Relaxed structures from a DFT study of an O vacancy near the interface of amorphous Al2O3 on amorphous In3GaZn2O8

They can include metastable forms and reference structures, such as a clean host or a free molecule. Learned potentials proposed many of the starting structures, and made any amorphous part.

A reaction's end (Al52Ga10H2In30O157Zn20), relaxed in HSE06:
271
Lattice="11 0 0 0 11 0 0 0 26.1985" pbc="T T T"
O 0.32 10.092 0.19
O 7.537 9.507 0.26
In 8.236 3.572 0.426
O 5.54 7.227 0.601
In 2.572 3.807 0.669
Zn 6.925 0.263 0.833
Zn 3.568 0.403 0.792
O 9.232 5.214 1.034
In 3.481 7.526 1.037
Ga 5.738 5.348 1.058
O 1.347 7.748 1.089
In 9.378 9.122 1.085
O 5.997 3.261 1.174
O 3.868 5.275 1.41
In 0.091 6.074 1.403
Zn 0.057 2.456 1.616
O 9.188 2.292 1.72
O 3.273 9.715 1.729
O 3.304 2.083 1.937
Zn 1.338 9.736 1.938
O 1.053 4.009 2.264
O 9.474 7.523 2.406
O 5.861 0.162 2.461
O 0.869 0.822 2.557
O 8.863 10.53 2.58
Zn 8.475 5.759 2.748
In 5.362 2.167 2.793
O 6.532 5.72 2.761
O 3.899 7.314 3.112
Zn 4.131 5.221 3.415
Ga 10.339 0.109 3.496
Ga 2.348 1.558 3.48
Zn 8.885 2.728 3.557
O 0.581 6.532 3.588
O 0.267 9.465 3.628
In 4.265 9.462 3.569
O 7.168 1.989 3.965
O 9.452 4.516 4.026
Ga 10.214 7.759 4.117
O 4.742 3.556 4.194
O 6.138 8.948 4.196
In 7.261 10.716 4.168
O 3.512 0.356 4.292
In 0.663 4.467 4.303
Zn 2.325 7.129 4.277
O 10.047 1.488 4.619
In 6.446 6.929 4.601
O 2.675 5.296 4.832
O 1.774 2.604 4.879
O 8.554 7.159 4.997
O 2.953 8.713 5.231
Zn 1.198 9.505 5.387
In 6.319 2.908 5.631
O 8.825 10.175 5.595
O 6.877 5.017 5.691
O 10.849 8.115 5.891
Zn 4.334 0.513 6.044
O 6.351 0.496 5.997
In 8.977 4.983 6.066
In 3.132 3.897 6.209
O 0.123 4.874 6.278
O 5.171 6.951 6.272
In 9.161 1.048 6.487
Zn 1.17 1.605 6.516
O 4.526 2.399 6.604
O 8.123 2.951 6.753
In 8.889 8.414 6.843
O 1.164 10.668 6.876
Zn 0.385 6.587 7.064
In 3.893 8.267 7.124
Zn 5.864 5.484 7.319
O 10.606 2.038 7.488
O 9.359 6.422 7.64
O 4.318 10.296 7.606
O 2.136 2.831 7.737
O 1.791 7.769 7.861
O 7.184 8.738 7.98
In 6.442 10.753 8.004
O 4.178 4.711 8.076
Ga 0.938 9.472 8.223
O 8.367 0.546 8.392
In 4.006 2.528 8.695
O 10.188 9.141 8.795
O 5.957 1.705 8.927
In 7.78 2.763 8.851
O 6.828 4.812 8.916
In 0.374 2.993 9.107
Zn 8.642 5.581 9.244
O 4.372 8.03 9.222
O 9.44 3.825 9.699
Zn 2.274 7.506 9.812
O 1.833 9.639 9.835
In 6.554 8.139 9.88
In 3.966 10.095 9.87
O 3.276 1.057 9.984
In 4.815 5.193 10.048
In 9.269 0.061 10.18
O 6.077 10.166 10.179
O 10.873 1.294 10.338
Ga 10.145 8.042 10.34
O 1.815 3.744 10.376
O 8.497 7.183 10.403
O 0.521 6.9 10.616
Zn 1.522 0.421 10.668
O 4.609 3.245 10.708
Zn 5.957 1.646 10.939
O 7.969 1.652 10.878
O 3.201 6.303 11.041
O 5.994 6.5 11.132
O 9.835 9.498 11.522
Ga 2.972 2.773 11.555
In 1.415 5.311 11.83
In 9.229 2.932 11.859
O 3.709 9.518 12.023
Zn 7.853 6.368 12.14
O 2.095 1.312 12.309
In 4.463 7.466 12.293
O 10.857 3.958 12.398
O 7.941 4.496 12.582
O 5.341 1.202 12.701
O 6.205 8.532 12.717
O 2.893 4.1 12.831
Zn 5.516 10.318 12.803
O 10.028 1.386 13.316
Ga 9.907 8.943 13.306
O 8.677 7.559 13.489
Ga 0.846 1.423 13.61
In 2.455 9.432 13.678
O 0.611 8.378 13.752
O 0.859 5.668 13.96
O 3.386 7.499 14.005
Al 10.959 4.198 14.12
Ga 5.894 2 14.238
O 5.676 3.844 14.242
Al 7.529 4.163 14.264
Zn 3.833 4.402 14.38
O 7.702 2.369 14.477
In 7.117 8.477 14.588
O 1.363 10.955 14.598
O 0.955 2.882 14.726
O 6.39 10.44 14.68
O 9.413 9.897 14.835
Al 0.733 7.061 14.941
O 9.446 4.465 14.98
In 9.143 1.044 15.219
O 7.279 5.634 15.332
O 3.04 9.338 15.74
Al 3.617 7.578 15.849
O 4.028 5.705 15.902
Al 8.967 5.908 15.933
O 10.187 7.215 15.853
O 5.602 7.596 15.905
O 5.24 1.506 15.957
O 1.903 6.816 16.205
Al 6.187 0.024 16.307
O 3.008 3.465 16.306
Al 5.755 5.741 16.346
Al 9.744 8.92 16.314
Al 1.812 10.497 16.306
Al 1.225 2.611 16.479
O 8.051 8.415 16.625
O 10.395 2.039 16.664
Al 2.384 5.144 16.719
O 7.862 0.356 16.822
O 2.009 1.117 16.95
Al 4.511 2.772 17.008
O 0.269 9.679 16.962
O 0.669 4.263 17.076
O 5.722 4.073 17.201
Al 9.782 3.522 17.42
Al 6.477 8.165 17.437
O 5.514 9.797 17.362
O 8.896 5.093 17.503
O 8.058 2.83 17.836
O 3.84 7.728 17.833
O 6.614 6.269 17.897
Al 7.254 4.39 18.08
O 2.583 10.22 18.226
Al 4.095 9.385 18.308
Al 7.928 1.183 18.383
O 4.151 1.975 18.526
O 2.554 5.296 18.471
Al 0.833 9.604 18.704
Al 2.499 1.093 18.797
O 1.445 2.58 18.932
Al 2.723 6.96 18.958
O 6.418 0.649 19.15
Al 1.106 4.37 19.089
O 10.191 3.48 19.205
O 1.323 7.97 19.188
O 6.56 8.337 19.194
O 10.193 9.109 19.339
O 0.019 5.738 19.441
O 9.331 0.924 19.458
O 0.831 0.225 19.576
Al 10.889 1.864 19.61
Al 7.17 6.695 19.63
H 7.974 9.911 19.578
O 7.476 4.706 19.846
Al 9.409 5.024 19.929
O 8.884 6.792 19.92
Al 10.617 7.421 19.859
Al 5.027 1.502 20.043
O 4.548 9.424 20.081
Al 6.413 9.992 20.144
Al 9.342 10.337 20.279
O 3.332 0.801 20.521
O 3.501 6.841 20.537
O 5.958 6.357 20.899
O 5.842 2.841 21.019
O 1.81 4.415 20.955
Al 4.99 7.845 21.128
O 0.439 1.909 21.343
O 5.661 0.34 21.412
Al 6.092 4.627 21.357
Al 0.95 0.178 21.453
O 9.782 4.654 21.632
O 10.984 7.398 21.606
O 2.007 9.741 21.592
Al 3.787 10.318 21.578
H 8.16 10.762 21.596
Al 2.958 5.6 21.653
O 6.513 8.871 21.668
O 10.385 10.39 21.713
Al 1.354 3.157 22.097
Al 6.474 1.706 22.343
O 4.321 4.618 22.255
Al 1.417 8.196 22.346
Al 0.051 5.763 22.499
O 4 8.562 22.451
O 8.121 2.349 22.722
Al 7.546 9.752 22.724
O 1.893 6.487 22.759
O 7.129 4.879 22.86
Al 8.765 4.142 22.989
O 2.701 2.47 23.054
O 3.948 0.002 23.334
O 0.632 4.145 23.336
O 0.977 0.391 23.446
Al 10.39 10.098 23.441
Al 4.099 3.429 23.544
O 8.924 8.995 23.521
O 6.968 0.176 23.666
O 5.538 2.414 23.726
O 9.777 5.938 23.76
O 0.601 8.815 23.849
Al 2.592 0.904 23.887
O 4.956 6.538 24.065
Al 4.136 8.037 24.116
Al 6.484 5.82 24.237
Al 8.508 1.595 24.296
Al 9.211 7.438 24.41
Al 5.352 10.908 24.407
O 9.792 0.408 24.576
O 9.316 3.418 24.608
O 7.512 7.161 24.828
O 5.386 9.183 24.796
Al 0.047 3.897 24.967
O 3.978 3.441 25.326
O 2.788 8.164 25.252
Al 0.491 0.645 25.378
O 2.303 0.673 25.566
Al 5.66 2.655 25.625
O 6.541 4.673 25.59
Al 0.974 8.448 25.596
O 7.429 1.861 25.685
O 0.416 2.371 25.847
O 10.215 7.794 25.815
Al 6.514 8.264 25.805
O 5.158 0.835 25.898
O 1 4.982 25.977

A reaction's end (Al52Ga10In30O157Zn20), relaxed in HSE06:
269
Lattice="11 0 0 0 11 0 0 0 26.1985" pbc="T T T"
O 7.545 9.47 0.242
O 0.342 10.064 0.206
In 8.25 3.527 0.386
In 2.588 3.752 0.648
O 5.528 7.188 0.559
Zn 3.615 0.339 0.746
Zn 6.921 0.228 0.782
O 9.246 5.172 1.019
Ga 5.746 5.311 1.027
O 6.009 3.206 1.127
In 3.476 7.475 1.076
O 1.331 7.712 1.12
In 9.387 9.095 1.078
O 3.878 5.226 1.401
In 0.106 6.019 1.413
Zn 0.063 2.418 1.617
O 9.192 2.262 1.701
O 3.283 9.678 1.733
O 3.313 2.033 1.904
Zn 1.347 9.715 1.948
O 1.064 3.972 2.269
O 5.87 0.133 2.418
O 9.479 7.488 2.396
O 0.877 0.795 2.569
O 8.874 10.496 2.582
O 6.534 5.688 2.733
Zn 8.475 5.726 2.721
In 5.376 2.131 2.759
O 3.922 7.268 3.133
Zn 4.139 5.172 3.408
Ga 10.344 0.083 3.503
Ga 2.365 1.539 3.47
Zn 8.887 2.704 3.536
O 0.586 6.499 3.601
O 0.269 9.437 3.632
In 4.267 9.441 3.573
O 7.173 1.957 3.948
O 9.45 4.491 4.018
Ga 10.216 7.729 4.108
O 4.751 3.505 4.164
O 6.144 8.933 4.186
In 7.267 10.7 4.151
O 3.532 0.341 4.285
In 0.663 4.432 4.305
Zn 2.332 7.095 4.288
O 10.046 1.472 4.615
In 6.439 6.907 4.581
O 2.686 5.261 4.828
O 1.783 2.575 4.881
O 8.549 7.139 4.99
O 2.95 8.691 5.227
Zn 1.193 9.48 5.391
In 6.314 2.885 5.611
O 8.822 10.168 5.596
O 6.863 4.998 5.675
O 10.841 8.095 5.888
Zn 4.333 0.511 6.042
O 6.352 0.492 5.992
In 8.969 4.973 6.052
In 3.114 3.886 6.23
O 0.121 4.858 6.276
O 5.175 6.944 6.266
In 9.155 1.044 6.485
Zn 1.164 1.589 6.52
O 4.521 2.398 6.607
O 8.114 2.945 6.748
In 8.883 8.401 6.831
O 1.163 10.653 6.873
Zn 0.376 6.574 7.063
In 3.893 8.255 7.121
Zn 5.859 5.47 7.309
O 10.6 2.035 7.488
O 9.348 6.408 7.633
O 4.318 10.287 7.6
O 2.128 2.816 7.755
O 1.786 7.759 7.862
O 7.182 8.737 7.971
In 6.443 10.752 8.001
O 4.168 4.71 8.08
Ga 0.933 9.465 8.226
O 8.364 0.553 8.4
In 4.005 2.525 8.703
In 7.777 2.768 8.849
O 10.184 9.132 8.789
O 5.955 1.708 8.932
O 6.82 4.815 8.916
In 0.366 2.988 9.114
Zn 8.635 5.583 9.244
O 4.372 8.02 9.218
O 9.432 3.828 9.712
Zn 2.257 7.506 9.817
O 1.832 9.636 9.836
In 6.55 8.137 9.867
In 3.965 10.089 9.859
O 3.285 1.048 9.987
In 4.801 5.208 10.046
In 9.263 0.081 10.192
O 6.074 10.163 10.171
O 10.885 1.287 10.335
Ga 10.134 8.05 10.341
O 1.792 3.757 10.397
O 8.488 7.187 10.404
O 0.507 6.908 10.631
Zn 1.536 0.426 10.679
O 4.594 3.259 10.713
Zn 5.949 1.652 10.936
O 7.965 1.673 10.89
O 3.187 6.315 11.052
O 5.983 6.512 11.135
O 9.823 9.509 11.52
Ga 2.963 2.805 11.574
In 1.394 5.325 11.849
In 9.203 2.966 11.886
O 3.7 9.534 12.025
Zn 7.837 6.403 12.152
O 2.093 1.338 12.321
In 4.454 7.482 12.294
O 10.832 3.988 12.436
O 7.935 4.54 12.62
O 5.341 1.222 12.701
O 6.195 8.546 12.728
Zn 5.494 10.334 12.811
O 2.885 4.13 12.852
O 10.024 1.414 13.321
Ga 9.899 8.965 13.305
O 8.666 7.587 13.504
Ga 0.844 1.447 13.625
In 2.448 9.45 13.683
O 0.603 8.393 13.752
O 0.857 5.681 13.995
O 3.392 7.527 14.019
Ga 5.893 2.031 14.229
Al 10.946 4.218 14.161
O 5.667 3.874 14.261
Al 7.507 4.206 14.299
Zn 3.835 4.464 14.392
O 7.7 2.408 14.474
In 7.098 8.506 14.598
O 1.345 10.963 14.599
O 6.341 10.458 14.694
O 0.932 2.892 14.76
O 9.41 9.937 14.823
O 9.435 4.488 15.042
Al 0.727 7.087 14.952
In 9.14 1.081 15.22
O 7.264 5.685 15.373
O 3.033 9.367 15.75
O 4.034 5.759 15.924
O 10.183 7.252 15.861
Al 3.616 7.621 15.868
O 5.245 1.568 15.955
Al 8.957 5.958 15.96
O 5.602 7.67 15.955
O 1.899 6.861 16.218
Al 6.148 0.061 16.313
O 3.001 3.52 16.313
Al 9.745 8.963 16.299
Al 1.802 10.519 16.313
Al 5.753 5.846 16.41
Al 1.215 2.642 16.522
O 8.059 8.473 16.615
O 10.373 2.061 16.704
Al 2.368 5.188 16.722
O 7.833 0.398 16.8
O 2.029 1.143 16.922
Al 4.528 2.857 16.989
O 0.242 9.727 16.974
O 0.637 4.31 17.065
O 5.722 4.177 17.246
Al 9.77 3.58 17.41
O 5.483 9.841 17.401
O 8.875 5.157 17.54
Al 6.523 8.275 17.489
O 8.033 2.88 17.844
O 3.822 7.754 17.876
O 6.606 6.417 17.972
Al 7.257 4.449 18.122
O 2.559 10.253 18.235
Al 4.062 9.412 18.34
Al 7.923 1.223 18.356
O 4.19 2.023 18.484
O 2.524 5.323 18.474
Al 0.766 9.652 18.723
Al 2.507 1.131 18.759
O 1.412 2.595 18.858
Al 2.667 6.987 18.966
Al 1.084 4.386 19.097
O 6.471 0.601 19.163
O 10.168 3.498 19.202
O 1.277 8.02 19.171
O 6.833 8.563 19.24
O 9.274 0.867 19.448
O 10.111 9.143 19.383
O 0.013 5.769 19.456
O 0.796 0.258 19.57
Al 10.845 1.857 19.57
Al 7.198 6.822 19.687
O 7.479 4.766 19.874
Al 10.629 7.461 19.927
Al 5.068 1.539 19.986
Al 9.416 5.054 19.965
O 8.901 6.822 20.043
O 4.524 9.381 20.131
Al 6.407 10.019 20.289
O 3.368 0.86 20.429
Al 9.203 10.303 20.37
O 3.41 6.824 20.563
O 1.809 4.362 20.929
O 5.912 6.423 20.867
O 5.894 2.868 20.961
O 0.398 1.931 21.305
Al 6.118 4.667 21.318
Al 4.835 7.814 21.266
O 5.636 0.391 21.389
Al 0.852 0.204 21.463
O 1.979 9.834 21.537
Al 3.726 10.429 21.49
O 9.829 4.657 21.641
O 0.121 7.435 21.637
Al 2.933 5.534 21.657
O 10.27 10.486 21.773
O 6.242 8.851 21.874
Al 1.341 3.128 22.094
O 4.34 4.59 22.216
Al 6.516 1.735 22.285
Al 1.653 8.181 22.383
Al 0.1 5.776 22.529
O 3.641 8.4 22.536
Al 7.628 9.664 22.531
O 8.164 2.341 22.692
O 7.159 4.881 22.826
O 1.891 6.363 22.816
O 2.723 2.426 23.007
Al 8.809 4.143 22.993
O 0.636 4.09 23.347
O 3.965 10.95 23.263
O 0.976 0.411 23.428
O 7.07 0.123 23.528
Al 4.117 3.391 23.502
O 8.951 8.925 23.467
Al 10.417 10.026 23.458
O 5.563 2.379 23.674
O 9.786 5.907 23.76
Al 2.614 0.859 23.855
O 0.707 8.82 23.856
O 4.986 6.518 23.995
Al 8.523 1.514 24.245
Al 6.505 5.795 24.215
Al 4.116 7.975 24.177
Al 5.422 10.852 24.288
Al 9.21 7.402 24.404
O 9.812 0.342 24.595
O 9.337 3.381 24.608
O 7.521 7.127 24.831
O 5.372 9.149 24.771
Al 0.068 3.845 24.974
O 3.995 3.392 25.285
O 2.795 8.083 25.321
Al 0.516 0.604 25.368
O 2.334 0.605 25.532
O 7.443 1.809 25.632
Al 5.675 2.597 25.578
O 6.553 4.642 25.56
Al 0.988 8.417 25.614
O 5.184 0.77 25.801
O 10.225 7.79 25.786
Al 6.513 8.239 25.78
O 0.457 2.326 25.856
O 1.016 4.937 25.982
